Relaxed structures: P6/mmm YCu5(10-10) on Pbca ZnSb(001)

5 cells of YCu5(10-10) on 2 of ZnSb(001), with [1-213] along [100]; the film is strained by −1.3% and −3.6% in the plane and +2.8% along its normal. The learned potential PET-MAD placed the film on the substrate, for up to three pairs of terminations. DFT then relaxed up to 6 Å on each side of the interface, with the rest of the substrate held and the rest of the film rigid, and the same atoms of each slab alone.

The interface (75 Cu, 48 Sb, 15 Y and 48 Zn atoms), relaxed in r2SCAN+rVV10:
186
Lattice="6.194 0 0 0 15.383 0 0 0 50.4" pbc="T T F"
Sb 5.323 0.52 7.278
Sb 3.958 4.362 7.274
Sb 5.323 8.212 7.278
Sb 3.958 12.053 7.274
Zn 5.973 2.819 8.239
Zn 3.3 6.662 8.217
Zn 5.973 10.511 8.239
Zn 3.3 14.353 8.217
Sb 2.211 3.234 9.184
Sb 0.875 7.08 9.184
Sb 2.211 10.926 9.184
Sb 0.875 14.771 9.184
Zn 3.727 1.141 9.448
Zn 3.727 8.832 9.448
Zn 5.531 5.002 9.451
Zn 5.531 12.693 9.451
Zn 0.305 0.861 11.291
Zn 2.79 4.704 11.29
Zn 0.305 8.552 11.291
Zn 2.79 12.395 11.29
Sb 5.266 3.227 11.45
Sb 4.025 7.071 11.448
Sb 5.266 10.919 11.45
Sb 4.025 14.762 11.448
Sb 2.216 0.639 13.214
Sb 0.881 4.485 13.214
Sb 2.216 8.331 13.214
Sb 0.881 12.177 13.214
Zn 3.338 3.038 13.352
Zn 5.953 6.884 13.352
Zn 3.338 10.729 13.352
Zn 5.953 14.575 13.352
Zn 0.241 3.038 15.353
Zn 2.856 6.884 15.353
Zn 0.241 10.729 15.353
Zn 2.856 14.575 15.353
Sb 5.313 0.639 15.491
Sb 3.978 4.485 15.491
Sb 5.313 8.331 15.491
Sb 3.978 12.177 15.491
Sb 2.216 3.206 17.262
Sb 0.881 7.052 17.262
Sb 2.216 10.898 17.262
Sb 0.881 14.744 17.262
Zn 3.338 0.808 17.401
Zn 5.953 4.654 17.401
Zn 3.338 8.499 17.401
Zn 5.953 12.345 17.401
Zn 0.241 0.808 19.401
Zn 2.856 4.654 19.401
Zn 0.241 8.499 19.401
Zn 2.856 12.345 19.401
Sb 5.313 3.206 19.54
Sb 3.978 7.052 19.54
Sb 5.313 10.898 19.54
Sb 3.978 14.744 19.54
Sb 2.216 0.639 21.311
Sb 0.881 4.485 21.311
Sb 2.216 8.331 21.311
Sb 0.881 12.177 21.311
Zn 3.338 3.038 21.449
Zn 5.953 6.884 21.449
Zn 3.338 10.729 21.449
Zn 5.953 14.575 21.449
Zn 0.241 3.038 23.45
Zn 2.856 6.884 23.45
Zn 0.241 10.729 23.45
Zn 2.856 14.575 23.45
Sb 5.313 0.639 23.588
Sb 3.978 4.485 23.588
Sb 5.313 8.331 23.588
Sb 3.978 12.177 23.588
Sb 2.233 3.132 25.32
Sb 0.884 7.003 25.318
Zn 3.284 8.559 25.436
Sb 2.198 10.948 25.369
Zn 5.964 12.4 25.445
Sb 0.9 14.757 25.356
Zn 5.96 4.6 25.522
Zn 3.39 0.735 25.609
Zn 2.986 4.671 27.306
Zn 0.23 8.522 27.355
Zn 0.123 0.774 27.461
Sb 4.006 7.084 27.511
Sb 5.192 10.846 27.473
Zn 2.905 12.365 27.541
Sb 5.32 3.229 27.731
Sb 4.043 14.738 27.899
Sb 1.019 4.918 29.063
Sb 2.185 8.496 29.244
Sb 0.856 11.91 29.235
Sb 2.007 0.85 29.29
Zn 5.791 7.186 29.498
Zn 3.311 3.276 29.576
Zn 3.635 11.051 29.826
Zn 6.086 14.319 29.9
Y 3.307 6.389 31.411
Cu 4.968 12.636 31.438
Y 4.229 0.555 31.499
Cu 2.776 9.471 31.544
Y 5.896 9.584 31.46
Cu 1.158 0.331 31.606
Y 0.716 3.347 31.635
Cu 0.102 6.412 31.636
Cu 3.844 3.44 31.833
Y 2.025 12.81 31.78
Cu 3.916 11.034 32.977
Cu 6.09 14.217 32.978
Cu 1.452 7.975 33.05
Cu 2.512 1.842 33.228
Cu 5.086 4.947 33.192
Cu 1.099 5.69 33.743
Cu 3.6 8.761 33.737
Cu 1.713 10.32 33.681
Cu 6.024 11.883 33.704
Cu 0.33 1.08 33.779
Cu 5.464 7.253 33.81
Cu 4.075 13.335 33.795
Cu 2.171 14.894 33.785
Cu 4.727 2.616 33.901
Cu 2.893 4.158 33.899
Cu 5.745 9.567 34.423
Cu 4.357 0.278 34.465
Cu 3.259 6.484 34.451
Cu 0.714 3.385 34.563
Cu 1.945 12.585 34.585
Cu 5.675 1.817 36.015
Y 2.591 1.87 36.043
Cu 1.954 4.972 36.007
Y 5.073 4.956 36.033
Y 1.363 8.022 35.973
Cu 4.458 8.029 35.978
Cu 0.728 11.055 35.985
Y 3.855 11.083 35.961
Y 0.095 14.181 35.964
Cu 3.182 14.158 36.004
Cu 4.435 0.313 37.492
Cu 0.719 3.39 37.492
Cu 3.197 6.467 37.492
Cu 5.674 9.543 37.492
Cu 1.958 12.62 37.492
Cu 0.411 1.082 38.215
Cu 4.747 2.621 38.213
Cu 2.889 4.159 38.215
Cu 1.03 5.698 38.213
Cu 5.366 7.236 38.215
Cu 3.508 8.774 38.213
Cu 1.65 10.312 38.215
Cu 5.985 11.851 38.213
Cu 4.128 13.389 38.215
Cu 2.269 14.928 38.213
Cu 2.579 1.852 38.899
Cu 5.056 4.928 38.899
Cu 1.34 8.005 38.899
Cu 3.817 11.082 38.899
Cu 0.101 14.158 38.899
Cu 1.34 0.314 40.385
Y 4.439 0.314 40.446
Y 0.723 3.391 40.446
Cu 3.817 3.39 40.385
Cu 0.101 6.467 40.385
Y 3.2 6.467 40.446
Cu 2.579 9.543 40.385
Y 5.678 9.544 40.446
Y 1.961 12.621 40.446
Cu 5.056 12.62 40.385
Cu 2.578 1.849 42.005
Cu 5.056 4.926 42.005
Cu 1.34 8.002 42.005
Cu 3.817 11.079 42.005
Cu 0.101 14.156 42.005
Cu 0.389 1.098 42.504
Cu 4.774 2.599 42.5
Cu 2.866 4.175 42.504
Cu 1.057 5.676 42.5
Cu 5.344 7.252 42.504
Cu 3.535 8.752 42.5
Cu 1.628 10.328 42.504
Cu 6.012 11.829 42.5
Cu 4.105 13.405 42.504
Cu 2.296 14.905 42.5
Cu 4.436 0.312 43.22
Cu 0.72 3.389 43.22
Cu 3.197 6.465 43.22
Cu 5.675 9.542 43.22
Cu 1.959 12.618 43.22

The strained slab of P6/mmm YCu5(10-10) alone (75 Cu and 15 Y atoms), relaxed in r2SCAN+rVV10:
90
Lattice="6.194 0 0 0 15.383 0 0 0 25.6" pbc="T T F"
Cu 1.362 0.285 7.027
Y 4.461 0.285 6.982
Y 0.743 3.363 6.984
Cu 3.839 3.364 7.026
Cu 0.121 6.441 7.026
Y 3.22 6.44 6.984
Cu 2.597 9.519 7.026
Y 5.698 9.518 6.983
Y 1.98 12.595 6.982
Cu 5.077 12.595 7.027
Cu 2.602 1.824 8.453
Cu 5.079 4.901 8.454
Cu 1.361 7.979 8.455
Cu 3.838 11.055 8.453
Cu 0.122 14.131 8.457
Cu 0.425 1.064 9.166
Cu 4.776 2.588 9.168
Cu 2.902 4.14 9.167
Cu 1.06 5.664 9.168
Cu 5.379 7.216 9.168
Cu 3.537 8.741 9.167
Cu 1.663 10.293 9.169
Cu 6.014 11.816 9.168
Cu 4.14 13.369 9.169
Cu 2.299 14.894 9.169
Cu 4.458 0.287 9.88
Cu 0.741 3.364 9.881
Cu 3.219 6.44 9.881
Cu 5.696 9.517 9.881
Cu 1.979 12.594 9.881
Y 2.602 1.829 11.364
Cu 5.697 1.825 11.382
Cu 1.981 4.902 11.382
Y 5.079 4.905 11.364
Y 1.362 7.981 11.365
Cu 4.458 7.979 11.382
Cu 0.741 11.055 11.382
Y 3.84 11.059 11.364
Y 0.124 14.136 11.366
Cu 3.22 14.132 11.382
Cu 4.457 0.287 12.862
Cu 0.74 3.364 12.862
Cu 3.218 6.441 12.862
Cu 5.695 9.517 12.862
Cu 1.979 12.594 12.862
Cu 0.432 1.056 13.584
Cu 4.768 2.595 13.582
Cu 2.91 4.133 13.584
Cu 1.051 5.672 13.582
Cu 5.388 7.21 13.584
Cu 3.529 8.748 13.582
Cu 1.671 10.286 13.584
Cu 6.006 11.825 13.582
Cu 4.149 13.363 13.584
Cu 2.29 14.901 13.582
Cu 2.6 1.826 14.269
Cu 5.077 4.902 14.269
Cu 1.361 7.979 14.269
Cu 3.838 11.056 14.269
Cu 0.122 14.132 14.269
Cu 1.361 0.287 15.754
Y 4.46 0.288 15.815
Y 0.744 3.365 15.815
Cu 3.838 3.364 15.754
Cu 0.122 6.441 15.754
Y 3.221 6.441 15.815
Cu 2.6 9.517 15.754
Y 5.699 9.518 15.815
Y 1.983 12.595 15.815
Cu 5.077 12.594 15.754
Cu 2.599 1.823 17.374
Cu 5.077 4.9 17.374
Cu 1.361 7.976 17.374
Cu 3.838 11.053 17.374
Cu 0.122 14.13 17.374
Cu 0.41 1.072 17.874
Cu 4.795 2.573 17.869
Cu 2.888 4.149 17.874
Cu 1.078 5.649 17.869
Cu 5.365 7.226 17.874
Cu 3.556 8.726 17.869
Cu 1.649 10.302 17.874
Cu 6.033 11.803 17.869
Cu 4.126 13.379 17.874
Cu 2.317 14.879 17.869
Cu 4.457 0.286 18.589
Cu 0.741 3.362 18.589
Cu 3.219 6.439 18.589
Cu 5.696 9.516 18.589
Cu 1.98 12.592 18.589

The interface (75 Cu, 48 Sb, 15 Y and 48 Zn atoms), relaxed in r2SCAN+rVV10:
186
Lattice="6.194 0 0 0 15.383 0 0 0 50.4" pbc="T T F"
Sb 5.323 0.52 7.613
Sb 3.958 4.362 7.609
Sb 5.323 8.212 7.613
Sb 3.958 12.053 7.609
Zn 5.973 2.819 8.574
Zn 3.3 6.662 8.552
Zn 5.973 10.511 8.574
Zn 3.3 14.353 8.552
Sb 2.211 3.234 9.518
Sb 0.875 7.08 9.519
Sb 2.211 10.926 9.518
Sb 0.875 14.771 9.519
Zn 3.727 1.141 9.783
Zn 5.531 5.002 9.786
Zn 3.727 8.832 9.783
Zn 5.531 12.693 9.786
Zn 0.305 0.861 11.626
Zn 2.79 4.704 11.625
Zn 0.305 8.552 11.626
Zn 2.79 12.395 11.625
Sb 5.266 3.227 11.784
Sb 4.025 7.071 11.783
Sb 5.266 10.919 11.784
Sb 4.025 14.762 11.783
Sb 2.216 0.639 13.548
Sb 0.881 4.485 13.548
Sb 2.216 8.331 13.548
Sb 0.881 12.177 13.548
Zn 3.338 3.038 13.687
Zn 5.953 6.884 13.687
Zn 3.338 10.729 13.687
Zn 5.953 14.575 13.687
Zn 0.241 3.038 15.688
Zn 2.856 6.884 15.688
Zn 0.241 10.729 15.688
Zn 2.856 14.575 15.688
Sb 5.313 0.639 15.825
Sb 3.978 4.485 15.825
Sb 5.313 8.331 15.825
Sb 3.978 12.177 15.825
Sb 2.216 3.206 17.597
Sb 0.881 7.052 17.597
Sb 2.216 10.898 17.597
Sb 0.881 14.744 17.597
Zn 3.338 0.808 17.735
Zn 5.953 4.654 17.735
Zn 3.338 8.499 17.735
Zn 5.953 12.345 17.735
Zn 0.241 0.808 19.736
Zn 2.856 4.654 19.736
Zn 0.241 8.499 19.736
Zn 2.856 12.345 19.736
Sb 5.313 3.206 19.874
Sb 3.978 7.052 19.874
Sb 5.313 10.898 19.874
Sb 3.978 14.744 19.874
Sb 2.216 0.639 21.646
Sb 0.881 4.485 21.646
Sb 2.216 8.331 21.646
Sb 0.881 12.177 21.646
Zn 3.338 3.038 21.784
Zn 5.953 6.884 21.784
Zn 3.338 10.729 21.784
Zn 5.953 14.575 21.784
Zn 0.241 3.038 23.785
Zn 2.856 6.884 23.785
Zn 0.241 10.729 23.785
Zn 2.856 14.575 23.785
Sb 5.313 0.639 23.923
Sb 3.978 4.485 23.923
Sb 5.313 8.331 23.923
Sb 3.978 12.177 23.923
Sb 2.193 3.177 25.665
Sb 0.876 7.055 25.706
Sb 2.196 10.875 25.658
Sb 0.893 14.725 25.667
Zn 3.336 0.826 25.781
Zn 5.934 4.643 25.906
Zn 3.322 8.486 25.903
Zn 5.941 12.341 25.852
Zn 3.476 4.806 27.361
Zn 2.995 12.41 27.63
Zn 0.189 0.872 27.691
Zn 0.174 8.356 27.916
Sb 4.063 14.815 27.909
Sb 5.236 10.854 27.998
Sb 3.912 7.264 28.23
Sb 5.311 3.175 28.338
Sb 1.207 5.004 28.827
Sb 0.916 12.585 29.36
Sb 2.215 0.9 29.453
Zn 5.97 14.997 30.035
Zn 5.875 6.763 30.113
Sb 1.707 9.117 30.078
Zn 3.585 11.629 30.059
Zn 3.027 3.443 30.227
Cu 3.666 7.62 30.908
Cu 4.753 1.665 30.997
Cu 5.831 10.876 30.971
Cu 2.264 14.041 31.14
Cu 1.016 4.754 31.323
Cu 5.007 3.915 31.898
Cu 5.676 8.595 31.909
Cu 3.766 9.998 31.945
Cu 1.83 11.645 31.853
Cu 0.036 13.175 31.896
Cu 2.612 0.92 32.015
Cu 0.665 2.454 32
Cu 3.183 5.489 31.998
Cu 1.441 7.091 31.959
Cu 4.397 14.782 31.972
Cu 4.02 12.419 32.406
Cu 0.394 0.118 32.483
Cu 5.394 6.247 32.507
Cu 2.845 3.213 32.702
Cu 1.579 9.394 32.728
Y 4.766 1.649 34.037
Y 3.509 7.781 34.007
Y 5.876 10.9 34.012
Cu 1.619 1.61 34.123
Cu 4.155 4.748 34.125
Y 0.988 4.752 34.15
Cu 0.371 7.771 34.125
Cu 2.832 10.946 34.091
Cu 5.33 13.914 34.073
Y 2.234 13.957 34.072
Cu 2.876 3.176 35.549
Cu 1.615 9.344 35.527
Cu 0.368 0.096 35.583
Cu 5.32 6.279 35.607
Cu 4.092 12.423 35.589
Cu 2.548 0.877 36.304
Cu 0.69 2.416 36.302
Cu 5.026 3.954 36.304
Cu 3.167 5.493 36.302
Cu 1.31 7.031 36.304
Cu 5.645 8.569 36.302
Cu 3.787 10.107 36.304
Cu 1.929 11.646 36.302
Cu 0.071 13.184 36.304
Cu 4.406 14.723 36.302
Cu 4.715 1.647 37.024
Cu 0.998 4.723 37.024
Cu 3.476 7.8 37.024
Cu 5.954 10.876 37.024
Cu 2.237 13.953 37.024
Y 0.385 0.117 38.499
Cu 3.48 0.107 38.491
Y 2.862 3.193 38.499
Cu 5.957 3.183 38.491
Cu 2.241 6.26 38.491
Y 5.34 6.27 38.499
Y 1.624 9.347 38.499
Cu 4.719 9.336 38.491
Cu 1.002 12.413 38.491
Y 4.101 12.423 38.499
Cu 4.714 1.647 39.986
Cu 0.997 4.723 39.986
Cu 3.475 7.8 39.986
Cu 5.952 10.876 39.986
Cu 2.236 13.953 39.986
Cu 2.55 0.875 40.69
Cu 0.685 2.42 40.699
Cu 5.028 3.951 40.69
Cu 3.162 5.497 40.699
Cu 1.311 7.028 40.69
Cu 5.64 8.573 40.699
Cu 3.789 10.104 40.69
Cu 1.923 11.65 40.699
Cu 0.072 13.181 40.69
Cu 4.401 14.726 40.699
Cu 0.381 0.105 41.4
Cu 2.858 3.181 41.4
Cu 5.336 6.258 41.4
Cu 1.619 9.335 41.4
Cu 4.097 12.411 41.4
Cu 1.621 1.645 42.834
Cu 4.099 4.721 42.834
Cu 0.382 7.798 42.834
Cu 2.86 10.874 42.834
Cu 5.337 13.951 42.834
Y 4.72 1.645 42.873
Y 1.004 4.722 42.873
Y 3.481 7.799 42.873
Y 5.959 10.875 42.873
Y 2.242 13.952 42.873

The strained slab of P6/mmm YCu5(10-10) alone (75 Cu and 15 Y atoms), relaxed in r2SCAN+rVV10:
90
Lattice="6.194 0 0 0 15.383 0 0 0 25.6" pbc="T T F"
Cu 4.681 1.643 7.024
Cu 0.964 4.72 7.024
Cu 3.441 7.796 7.024
Cu 5.919 10.873 7.024
Cu 2.203 13.95 7.024
Cu 2.533 0.858 7.712
Cu 0.634 2.429 7.712
Cu 5.01 3.934 7.712
Cu 3.111 5.505 7.712
Cu 1.294 7.011 7.712
Cu 5.588 8.582 7.712
Cu 3.772 10.087 7.712
Cu 1.873 11.659 7.711
Cu 0.055 13.164 7.712
Cu 4.35 14.735 7.712
Cu 0.344 0.105 8.194
Cu 2.822 3.181 8.195
Cu 5.3 6.258 8.195
Cu 1.583 9.335 8.193
Cu 4.061 12.411 8.194
Cu 1.583 1.643 9.829
Y 4.682 1.645 9.786
Y 0.965 4.722 9.786
Cu 4.06 4.72 9.829
Cu 0.344 7.797 9.829
Y 3.442 7.799 9.785
Cu 2.821 10.873 9.829
Y 5.92 10.875 9.786
Cu 5.299 13.95 9.829
Y 2.204 13.952 9.786
Cu 0.344 0.105 11.314
Cu 2.821 3.181 11.314
Cu 5.299 6.258 11.314
Cu 1.582 9.335 11.314
Cu 4.06 12.411 11.314
Cu 2.511 0.874 12.02
Cu 0.653 2.413 12.018
Cu 4.989 3.951 12.02
Cu 3.13 5.49 12.018
Cu 1.273 7.028 12.02
Cu 5.608 8.566 12.018
Cu 3.75 10.104 12.02
Cu 1.892 11.643 12.018
Cu 0.034 13.181 12.02
Cu 4.369 14.72 12.018
Cu 4.678 1.643 12.74
Cu 0.961 4.72 12.74
Cu 3.439 7.797 12.74
Cu 5.917 10.873 12.74
Cu 2.2 13.95 12.74
Y 0.348 0.114 14.215
Cu 3.443 0.104 14.207
Y 2.825 3.19 14.215
Cu 5.92 3.18 14.207
Cu 2.204 6.257 14.207
Y 5.303 6.267 14.215
Y 1.587 9.344 14.215
Cu 4.682 9.334 14.207
Cu 0.965 12.41 14.207
Y 4.064 12.42 14.215
Cu 4.677 1.643 15.702
Cu 0.96 4.72 15.702
Cu 3.438 7.797 15.702
Cu 5.915 10.873 15.702
Cu 2.199 13.95 15.702
Cu 2.513 0.872 16.406
Cu 0.648 2.417 16.415
Cu 4.991 3.948 16.406
Cu 3.125 5.494 16.415
Cu 1.274 7.025 16.406
Cu 5.603 8.57 16.415
Cu 3.752 10.101 16.406
Cu 1.886 11.647 16.415
Cu 0.035 13.178 16.406
Cu 4.364 14.723 16.415
Cu 0.344 0.102 17.116
Cu 2.821 3.178 17.116
Cu 5.299 6.255 17.116
Cu 1.582 9.332 17.116
Cu 4.06 12.408 17.116
Cu 1.584 1.641 18.55
Y 4.683 1.643 18.589
Y 0.967 4.719 18.589
Cu 4.062 4.718 18.55
Cu 0.345 7.795 18.55
Y 3.444 7.796 18.589
Cu 2.823 10.871 18.55
Y 5.922 10.872 18.589
Y 2.205 13.949 18.589
Cu 5.3 13.948 18.55
